Relaxed surfaces of SiAgCuZnS4 (Pc)

Miller indices refer to the conventional cell with roughly a = 7.8 Å, b = 6.4 Å, c = 12.5 Å, beta = 90.0°. A slab's termination, or an adsorbate's site, needn't be the most stable one. Unless it was free, the lattice is the bulk crystal's, which may come from another functional.

A (010) slab with CO added as an adsorbate (8 Ag, 1 C, 8 Cu, 1 O, 32 S, 8 Si and 8 Zn atoms), relaxed in r2SCAN with the first 32 atoms held:
66
Lattice="7.7843 0 0 0.0049 12.4198 0 0 0 27.0316" pbc="T T F"
S 0.091 7.175 5.595
Ag 5.231 10.556 5.915
S 4.02 0.291 6.072
Si 6.86 8.874 6.353
S 0.991 3.752 6.771
S 6.642 4.029 6.839
Cu 6.453 6.308 7.103
Zn 1.33 5.939 7.168
S 0.008 9.687 8.114
Si 3.908 12.362 8.091
Ag 7.735 12.199 8.418
S 3.842 10.248 8.472
Cu 1.804 3.06 8.799
Zn 5.934 3.102 8.856
S 2.179 7.022 8.953
S 5.558 7.059 8.979
S 2.144 0.791 9.087
S 5.597 0.794 9.199
Cu 1.935 9.276 9.243
Zn 5.794 9.423 9.334
S 3.838 3.993 9.556
Si 3.864 6.095 9.908
Ag 7.744 6.26 9.978
S 0.037 3.726 10.121
Zn 1.952 0.011 11.306
Cu 5.862 0.046 11.358
S 1.744 10.067 11.381
S 6.027 10.134 11.498
Ag 3.866 3.007 11.965
S 3.908 6.691 11.969
Si 0.009 3.121 12.145
S 7.782 0.979 12.195
S 7.775 7.186 12.333
Si 0.009 9.33 12.385
S 3.911 0.487 12.559
Ag 3.869 9.219 12.566
S 1.744 3.873 13.14
S 6.027 3.894 13.077
Zn 1.949 6.235 13.21
Cu 5.866 6.218 13.169
S 0.027 9.927 14.41
Ag 0.03 0.034 14.533
Si 3.898 12.33 14.628
S 3.823 10.221 14.961
Zn 5.764 3.105 15.233
Cu 1.989 3.114 15.272
S 5.587 7.015 15.306
S 2.155 7.013 15.426
S 5.625 0.751 15.585
S 2.212 0.862 15.577
Cu 1.807 9.284 15.729
Zn 5.908 9.327 15.665
S 3.867 4.038 16.147
Ag 7.727 6.032 16.064
S 0.035 3.535 16.389
Si 3.911 6.178 16.432
Zn 1.163 12.25 17.29
S 0.966 10.055 17.718
S 6.612 10.105 17.74
Cu 5.833 12.28 17.814
Si 6.966 2.932 18.234
S 3.99 6.625 18.438
Ag 5.361 4.609 18.682
C 4.269 0.036 18.751
S 7.636 1.009 18.792
O 3.312 0.116 19.358

A (010) slab with CO added as an adsorbate (8 Ag, 1 C, 8 Cu, 1 O, 32 S, 8 Si and 8 Zn atoms), relaxed in r2SCAN with the first 32 atoms held:
66
Lattice="7.7843 0 0 0.0049 12.4198 0 0 0 27.0316" pbc="T T F"
S 0.091 7.175 5.595
Ag 5.231 10.556 5.915
S 4.02 0.291 6.072
Si 6.86 8.874 6.353
S 0.991 3.752 6.771
S 6.642 4.029 6.839
Cu 6.453 6.308 7.103
Zn 1.33 5.939 7.168
S 0.008 9.687 8.114
Si 3.908 12.362 8.091
Ag 7.735 12.199 8.418
S 3.842 10.248 8.472
Cu 1.804 3.06 8.799
Zn 5.934 3.102 8.856
S 2.179 7.022 8.953
S 5.558 7.059 8.979
S 2.144 0.791 9.087
S 5.597 0.794 9.199
Cu 1.935 9.276 9.243
Zn 5.794 9.423 9.334
S 3.838 3.993 9.556
Si 3.864 6.095 9.908
Ag 7.744 6.26 9.978
S 0.037 3.726 10.121
Zn 1.952 0.011 11.306
Cu 5.862 0.046 11.358
S 1.744 10.067 11.381
S 6.027 10.134 11.498
Ag 3.866 3.007 11.965
S 3.908 6.691 11.969
Si 0.009 3.121 12.145
S 7.782 0.979 12.195
S 7.784 7.191 12.333
Si 0.012 9.335 12.388
S 3.899 0.486 12.549
Ag 3.866 9.221 12.569
S 1.749 3.874 13.139
S 6.021 3.905 13.055
Cu 5.869 6.225 13.145
Zn 1.953 6.233 13.212
S 0.057 9.937 14.413
Ag 7.692 0.048 14.56
Si 3.856 12.331 14.619
S 3.867 10.225 14.963
Zn 5.781 3.188 15.232
Cu 2.05 3.101 15.262
S 5.593 7.016 15.282
S 2.173 7.022 15.425
S 2.149 0.837 15.553
S 5.521 0.849 15.587
Cu 1.858 9.303 15.718
Zn 5.959 9.312 15.679
Ag 7.734 6.062 16.056
S 3.887 4.048 16.203
S 0.057 3.559 16.316
Si 3.928 6.197 16.433
Zn 1.22 12.229 17.349
Cu 6.388 12.205 17.318
S 1.066 10.008 17.738
S 6.691 10.045 17.761
Si 7.241 3.071 18.318
S 4.052 6.663 18.433
Ag 5.504 4.685 18.636
S 7.611 1.01 18.814
C 1.011 3.751 19.224
O 1.788 4.17 19.933

A (010) slab with CO added as an adsorbate (8 Ag, 1 C, 8 Cu, 1 O, 32 S, 8 Si and 8 Zn atoms), relaxed in r2SCAN with the first 32 atoms held:
66
Lattice="7.7843 0 0 0.0049 12.4198 0 0 0 27.0316" pbc="T T F"
S 0.091 7.175 5.595
Ag 5.231 10.556 5.915
S 4.02 0.291 6.072
Si 6.86 8.874 6.353
S 0.991 3.752 6.771
S 6.642 4.029 6.839
Cu 6.453 6.308 7.103
Zn 1.33 5.939 7.168
S 0.008 9.687 8.114
Si 3.908 12.362 8.091
Ag 7.735 12.199 8.418
S 3.842 10.248 8.472
Cu 1.804 3.06 8.799
Zn 5.934 3.102 8.856
S 2.179 7.022 8.953
S 5.558 7.059 8.979
S 2.144 0.791 9.087
S 5.597 0.794 9.199
Cu 1.935 9.276 9.243
Zn 5.794 9.423 9.334
S 3.838 3.993 9.556
Si 3.864 6.095 9.908
Ag 7.744 6.26 9.978
S 0.037 3.726 10.121
Zn 1.952 0.011 11.306
Cu 5.862 0.046 11.358
S 1.744 10.067 11.381
S 6.027 10.134 11.498
Ag 3.866 3.007 11.965
S 3.908 6.691 11.969
Si 0.009 3.121 12.145
S 7.782 0.979 12.195
S 7.781 7.189 12.339
Si 0.012 9.329 12.384
S 3.908 0.48 12.56
Ag 3.869 9.215 12.572
S 6.024 3.93 13.022
S 1.742 3.853 13.148
Zn 1.944 6.215 13.231
Cu 5.858 6.267 13.183
S 0.041 9.942 14.406
Ag 7.746 0.057 14.552
Si 3.874 12.313 14.621
S 3.849 10.209 14.983
Zn 5.791 3.246 15.188
Cu 1.911 3.084 15.3
S 2.127 6.977 15.449
S 5.662 6.962 15.365
S 5.562 0.869 15.547
S 2.184 0.83 15.57
Cu 1.811 9.245 15.707
Zn 5.941 9.287 15.656
S 3.835 4.048 16.058
S 7.781 3.565 16.405
Si 3.909 6.169 16.423
Ag 7.74 6.186 16.752
Zn 1.342 12.164 17.346
Cu 6.469 0.105 17.407
S 1.009 9.975 17.738
S 6.659 10.238 17.676
Si 6.869 2.681 18.139
S 4 6.505 18.456
Ag 5.194 4.327 18.576
C 0.05 6.786 18.797
S 0.103 0.987 18.911
O 0.084 7.043 19.893

A (010) slab with CO added as an adsorbate (8 Ag, 1 C, 8 Cu, 1 O, 32 S, 8 Si and 8 Zn atoms), relaxed in r2SCAN with the first 32 atoms held:
66
Lattice="7.7843 0 0 0.0049 12.4198 0 0 0 27.0316" pbc="T T F"
S 0.091 7.175 5.595
Ag 5.231 10.556 5.915
S 4.02 0.291 6.072
Si 6.86 8.874 6.353
S 0.991 3.752 6.771
S 6.642 4.029 6.839
Cu 6.453 6.308 7.103
Zn 1.33 5.939 7.168
S 0.008 9.687 8.114
Si 3.908 12.362 8.091
Ag 7.735 12.199 8.418
S 3.842 10.248 8.472
Cu 1.804 3.06 8.799
Zn 5.934 3.102 8.856
S 2.179 7.022 8.953
S 5.558 7.059 8.979
S 2.144 0.791 9.087
S 5.597 0.794 9.199
Cu 1.935 9.276 9.243
Zn 5.794 9.423 9.334
S 3.838 3.993 9.556
Si 3.864 6.095 9.908
Ag 7.744 6.26 9.978
S 0.037 3.726 10.121
Zn 1.952 0.011 11.306
Cu 5.862 0.046 11.358
S 1.744 10.067 11.381
S 6.027 10.134 11.498
Ag 3.866 3.007 11.965
S 3.908 6.691 11.969
Si 0.009 3.121 12.145
S 7.782 0.979 12.195
S 7.785 7.183 12.336
Si 0.012 9.325 12.384
S 3.905 0.483 12.564
Ag 3.868 9.219 12.57
S 6.024 3.928 13.03
S 1.739 3.85 13.161
Zn 1.954 6.214 13.228
Cu 5.863 6.261 13.181
S 0.046 9.917 14.41
Ag 7.656 0.01 14.526
Si 3.84 12.318 14.629
S 3.855 10.211 14.98
Zn 5.8 3.225 15.194
Cu 1.935 3.014 15.293
S 5.593 7.002 15.344
S 2.148 7.006 15.447
S 2.107 0.754 15.55
S 5.526 0.87 15.567
Cu 1.827 9.286 15.728
Zn 5.945 9.313 15.677
S 3.833 4.028 16.046
Ag 7.735 6 16.109
S 0.015 3.486 16.419
Si 3.897 6.14 16.443
Cu 6.503 0.128 17.4
Zn 1.642 12.177 17.564
S 1.004 9.983 17.745
S 6.67 10.276 17.677
Si 6.854 2.63 18.149
S 4.013 6.465 18.469
Ag 5.203 4.296 18.586
S 0.111 0.961 18.945
C 3.311 12.283 18.924
O 3.947 12.28 19.85

A (010) slab (8 Ag, 8 Cu, 32 S, 8 Si and 8 Zn atoms), relaxed in r2SCAN with the first 32 atoms held:
64
Lattice="7.7843 0 0 0.0049 12.4198 0 0 0 27.0316" pbc="T T F"
S 0.091 7.175 5.595
Ag 5.231 10.556 5.915
S 4.02 0.291 6.072
Si 6.86 8.874 6.353
S 0.991 3.752 6.771
S 6.642 4.029 6.839
Cu 6.453 6.308 7.103
Zn 1.33 5.939 7.168
S 0.008 9.687 8.114
Si 3.908 12.362 8.091
Ag 7.735 12.199 8.418
S 3.842 10.248 8.472
Cu 1.804 3.06 8.799
Zn 5.934 3.102 8.856
S 2.179 7.022 8.953
S 5.558 7.059 8.979
S 2.144 0.791 9.087
S 5.597 0.794 9.199
Cu 1.935 9.276 9.243
Zn 5.794 9.423 9.334
S 3.838 3.993 9.556
Si 3.864 6.095 9.908
Ag 7.744 6.26 9.978
S 0.037 3.726 10.121
Zn 1.952 0.011 11.306
Cu 5.862 0.046 11.358
S 1.744 10.067 11.381
S 6.027 10.134 11.498
Ag 3.866 3.007 11.965
S 3.908 6.691 11.969
Si 0.009 3.121 12.145
S 7.782 0.979 12.195
S 7.784 7.188 12.337
Si 0.012 9.33 12.386
S 3.906 0.481 12.563
Ag 3.869 9.216 12.568
S 6.025 3.923 13.034
S 1.74 3.857 13.151
Zn 1.954 6.221 13.224
Cu 5.864 6.254 13.175
S 0.039 9.933 14.411
Ag 7.737 0.045 14.549
Si 3.864 12.304 14.624
S 3.842 10.201 14.976
Zn 5.79 3.21 15.198
Cu 1.934 3.063 15.289
S 5.599 7.001 15.335
S 2.149 7.001 15.442
S 2.173 0.809 15.576
S 5.555 0.846 15.555
Cu 1.808 9.272 15.731
Zn 5.937 9.309 15.676
S 3.839 4.034 16.062
Ag 7.736 5.988 16.107
S 0.005 3.476 16.416
Si 3.905 6.15 16.442
Cu 6.45 0.095 17.43
Zn 1.331 12.149 17.364
S 6.648 10.236 17.692
S 0.997 9.962 17.76
Si 6.856 2.668 18.177
S 4.015 6.497 18.463
Ag 5.216 4.338 18.614
S 0.085 0.966 18.935

A (010) slab (8 Ag, 8 Cu, 32 S, 8 Si and 8 Zn atoms), relaxed in HSE06+D4 with the first 32 atoms held:
64
Lattice="7.7843 0 0 0.0049 12.4198 0 0 0 27.0316" pbc="T T F"
S 0.091 7.175 5.595
Ag 5.231 10.556 5.915
S 4.02 0.291 6.072
Si 6.86 8.874 6.353
S 0.991 3.752 6.771
S 6.642 4.029 6.839
Cu 6.453 6.308 7.103
Zn 1.33 5.939 7.168
S 0.008 9.687 8.114
Si 3.908 12.362 8.091
Ag 7.735 12.199 8.418
S 3.842 10.248 8.472
Cu 1.804 3.06 8.799
Zn 5.934 3.102 8.856
S 2.179 7.022 8.953
S 5.558 7.059 8.979
S 2.144 0.791 9.087
S 5.597 0.794 9.199
Cu 1.935 9.276 9.243
Zn 5.794 9.423 9.334
S 3.838 3.993 9.556
Si 3.864 6.095 9.908
Ag 7.744 6.26 9.978
S 0.037 3.726 10.121
Zn 1.952 0.011 11.306
Cu 5.862 0.046 11.358
S 1.744 10.067 11.381
S 6.027 10.134 11.498
Ag 3.866 3.007 11.965
S 3.908 6.691 11.969
Si 0.009 3.121 12.145
S 7.782 0.979 12.195
S 0.008 7.208 12.305
Si 0.011 9.338 12.366
S 3.894 0.491 12.541
Ag 3.867 9.206 12.53
S 6.023 3.91 13.001
S 1.739 3.867 13.111
Cu 5.883 6.241 13.132
Zn 1.947 6.222 13.177
S 0.038 9.933 14.382
Ag 7.698 0.019 14.503
Si 3.865 12.304 14.583
S 3.873 10.21 14.917
Zn 5.777 3.182 15.15
Cu 1.986 3.036 15.23
S 5.599 6.987 15.292
S 2.153 6.984 15.383
S 2.157 0.776 15.508
S 5.533 0.84 15.52
Zn 5.946 9.286 15.636
Cu 1.848 9.267 15.654
S 3.86 4.039 16.044
Ag 7.743 6 16.082
S 0.017 3.478 16.335
Si 3.902 6.156 16.373
Zn 1.335 12.149 17.326
Cu 6.394 12.367 17.358
S 1.009 9.958 17.721
S 6.676 10.131 17.681
Si 6.926 2.77 18.132
S 3.993 6.543 18.382
Ag 5.231 4.415 18.568
S 0.023 0.991 18.824

A (010) slab with CO added as an adsorbate (8 Ag, 1 C, 8 Cu, 1 O, 32 S, 8 Si and 8 Zn atoms), relaxed in HSE06+D4 with the first 32 atoms held:
66
Lattice="7.7843 0 0 0.0049 12.4198 0 0 0 27.0316" pbc="T T F"
S 0.091 7.175 5.595
Ag 5.231 10.556 5.915
S 4.02 0.291 6.072
Si 6.86 8.874 6.353
S 0.991 3.752 6.771
S 6.642 4.029 6.839
Cu 6.453 6.308 7.103
Zn 1.33 5.939 7.168
S 0.008 9.687 8.114
Si 3.908 12.362 8.091
Ag 7.735 12.199 8.418
S 3.842 10.248 8.472
Cu 1.804 3.06 8.799
Zn 5.934 3.102 8.856
S 2.179 7.022 8.953
S 5.558 7.059 8.979
S 2.144 0.791 9.087
S 5.597 0.794 9.199
Cu 1.935 9.276 9.243
Zn 5.794 9.423 9.334
S 3.838 3.993 9.556
Si 3.864 6.095 9.908
Ag 7.744 6.26 9.978
S 0.037 3.726 10.121
Zn 1.952 0.011 11.306
Cu 5.862 0.046 11.358
S 1.744 10.067 11.381
S 6.027 10.134 11.498
Ag 3.866 3.007 11.965
S 3.908 6.691 11.969
Si 0.009 3.121 12.145
S 7.782 0.979 12.195
S 7.784 7.206 12.303
Si 0.009 9.336 12.364
S 3.898 0.497 12.543
Ag 3.869 9.208 12.529
S 6.027 3.888 13.036
S 1.741 3.877 13.104
Cu 5.881 6.214 13.134
Zn 1.943 6.231 13.166
S 0.022 9.926 14.381
Ag 0.007 0.009 14.486
Si 3.895 12.326 14.592
S 3.836 10.227 14.909
Cu 2.001 3.087 15.229
Zn 5.762 3.094 15.175
S 5.59 7.009 15.277
S 2.158 6.993 15.371
S 2.204 0.832 15.528
S 5.613 0.751 15.534
Zn 5.905 9.318 15.62
Cu 1.825 9.271 15.671
Ag 7.733 6.032 16.04
S 3.879 4.045 16.083
S 0.023 3.527 16.333
Si 3.908 6.174 16.366
Zn 1.165 12.232 17.251
S 0.942 10.043 17.69
S 6.613 10.088 17.697
Cu 5.849 12.281 17.745
Si 6.933 2.904 18.147
S 3.968 6.618 18.368
Ag 5.276 4.559 18.614
C 4.272 0.108 18.717
S 7.653 1.027 18.742
O 3.338 0.263 19.327
